Relaxed structures: Pt(111) on BaO(110) (rock salt structure)

The metal film is strained to fit the substrate, and the learned potential PET-MAD placed it. DFT then relaxed the substrate's upper half and the film's two nearest planes, with the rest of the film rigid.

The substrate's slab alone (25 Ba and 25 O atoms), relaxed in r2SCAN+rVV10:
50
Lattice="0 5.5177 0 -19.5082 0 0 0 0 28.0793" pbc="T T F"
Ba -17.559 2.82 5.5
Ba -13.657 2.82 5.5
Ba -9.755 2.82 5.5
Ba -5.854 2.82 5.5
Ba -1.952 2.82 5.5
O -17.559 5.201 5.7
O -13.657 5.201 5.7
O -9.755 5.201 5.7
O -5.854 5.201 5.7
O -1.952 5.201 5.7
O -15.608 2.745 7.235
O -11.707 2.745 7.235
O -7.805 2.745 7.235
O -3.903 2.745 7.235
O -0.002 2.745 7.235
Ba -15.608 0.008 7.325
Ba -11.706 0.008 7.325
Ba -7.805 0.008 7.325
Ba -3.903 0.008 7.325
Ba -0.001 0.008 7.325
O -17.557 0 9.32
O -13.656 0 9.32
O -9.754 0 9.32
O -5.853 0 9.32
O -1.951 0 9.32
Ba -17.557 2.759 9.32
Ba -13.656 2.759 9.32
Ba -9.754 2.759 9.32
Ba -5.853 2.759 9.32
Ba -1.951 2.759 9.32
Ba -7.802 0.003 11.303
Ba -3.901 0.03 11.321
Ba 0 0.001 11.307
Ba -15.605 5.509 11.316
Ba -11.7 5.505 11.319
O -15.6 2.726 11.406
O -11.711 2.723 11.407
O -7.803 2.761 11.379
O -3.902 2.812 11.406
O 0.001 2.759 11.382
O -5.865 0.369 12.935
O -1.946 0.37 12.934
O -17.573 5.143 12.942
O -9.744 5.143 12.936
O -13.656 5.208 12.936
Ba -17.562 2.778 13.133
Ba -13.654 2.804 13.146
Ba -9.745 2.766 13.132
Ba -5.861 2.765 13.132
Ba -1.943 2.75 13.133

The substrate's slab alone (25 Ba and 25 O atoms), relaxed in r2SCAN+rVV10:
50
Lattice="0 5.5177 0 -19.5082 0 0 0 0 28.0793" pbc="T T F"
Ba -17.559 2.82 5.5
Ba -13.657 2.82 5.5
Ba -9.755 2.82 5.5
Ba -5.854 2.82 5.5
Ba -1.952 2.82 5.5
O -17.559 5.201 5.7
O -13.657 5.201 5.7
O -9.755 5.201 5.7
O -5.854 5.201 5.7
O -1.952 5.201 5.7
O -15.608 2.745 7.235
O -11.707 2.745 7.235
O -7.805 2.745 7.235
O -3.903 2.745 7.235
O -0.002 2.745 7.235
Ba -15.608 0.008 7.325
Ba -11.706 0.008 7.325
Ba -7.805 0.008 7.325
Ba -3.903 0.008 7.325
Ba -0.001 0.008 7.325
O -17.557 0 9.32
O -13.656 0 9.32
O -9.754 0 9.32
O -5.853 0 9.32
O -1.951 0 9.32
Ba -17.557 2.759 9.32
Ba -13.656 2.759 9.32
Ba -9.754 2.759 9.32
Ba -5.853 2.759 9.32
Ba -1.951 2.759 9.32
Ba -15.608 0.009 11.316
Ba -11.706 0.009 11.316
Ba -7.805 0.009 11.316
Ba -3.903 0.009 11.316
Ba -0.001 0.009 11.316
O -15.608 2.746 11.406
O -11.707 2.746 11.406
O -7.805 2.746 11.406
O -3.903 2.746 11.406
O -0.002 2.746 11.406
O -17.559 5.2 12.94
O -13.657 5.2 12.94
O -9.756 5.2 12.94
O -5.854 5.2 12.94
O -1.953 5.2 12.94
Ba -17.559 2.821 13.139
Ba -13.658 2.821 13.139
Ba -9.756 2.821 13.139
Ba -5.854 2.821 13.139
Ba -1.953 2.821 13.139

The strained film alone (64 Pt atoms), relaxed in r2SCAN+rVV10:
64
Lattice="0 5.5177 0 -19.5082 0 0 0 0 28.0793" pbc="T T F"
Pt -16.239 0.62 15.38
Pt -11.363 0.62 15.38
Pt -6.485 0.62 15.38
Pt -1.608 0.62 15.38
Pt -18.678 2 15.38
Pt -13.801 2 15.38
Pt -8.924 2 15.38
Pt -4.047 2 15.38
Pt -16.239 3.379 15.38
Pt -11.363 3.379 15.38
Pt -6.485 3.379 15.38
Pt -1.608 3.379 15.38
Pt -18.678 4.759 15.38
Pt -13.801 4.759 15.38
Pt -8.924 4.759 15.38
Pt -4.047 4.759 15.38
Pt -19.5 0.622 17.648
Pt -14.623 0.622 17.648
Pt -9.746 0.622 17.648
Pt -4.869 0.622 17.648
Pt -17.062 2.002 17.648
Pt -12.185 2.002 17.648
Pt -7.308 2.002 17.648
Pt -2.431 2.002 17.648
Pt -19.5 3.381 17.648
Pt -14.623 3.381 17.648
Pt -9.746 3.381 17.648
Pt -4.869 3.381 17.648
Pt -17.062 4.761 17.648
Pt -12.185 4.761 17.648
Pt -7.308 4.761 17.648
Pt -2.431 4.761 17.648
Pt -17.878 0.624 19.877
Pt -13.001 0.624 19.877
Pt -8.124 0.624 19.877
Pt -3.247 0.624 19.877
Pt -15.44 2.004 19.877
Pt -10.563 2.004 19.877
Pt -5.686 2.004 19.877
Pt -0.809 2.004 19.877
Pt -17.878 3.383 19.877
Pt -13.001 3.383 19.877
Pt -8.124 3.383 19.877
Pt -3.247 3.383 19.877
Pt -15.44 4.763 19.877
Pt -10.563 4.763 19.877
Pt -5.686 4.763 19.877
Pt -0.809 4.763 19.877
Pt -16.253 0.624 22.144
Pt -11.376 0.624 22.144
Pt -6.499 0.624 22.144
Pt -1.622 0.624 22.144
Pt -18.691 2.004 22.144
Pt -13.814 2.004 22.144
Pt -8.937 2.004 22.144
Pt -4.06 2.004 22.144
Pt -16.253 3.383 22.144
Pt -11.376 3.383 22.144
Pt -6.499 3.383 22.144
Pt -1.622 3.383 22.144
Pt -18.691 4.763 22.144
Pt -13.814 4.763 22.144
Pt -8.937 4.763 22.144
Pt -4.06 4.763 22.144
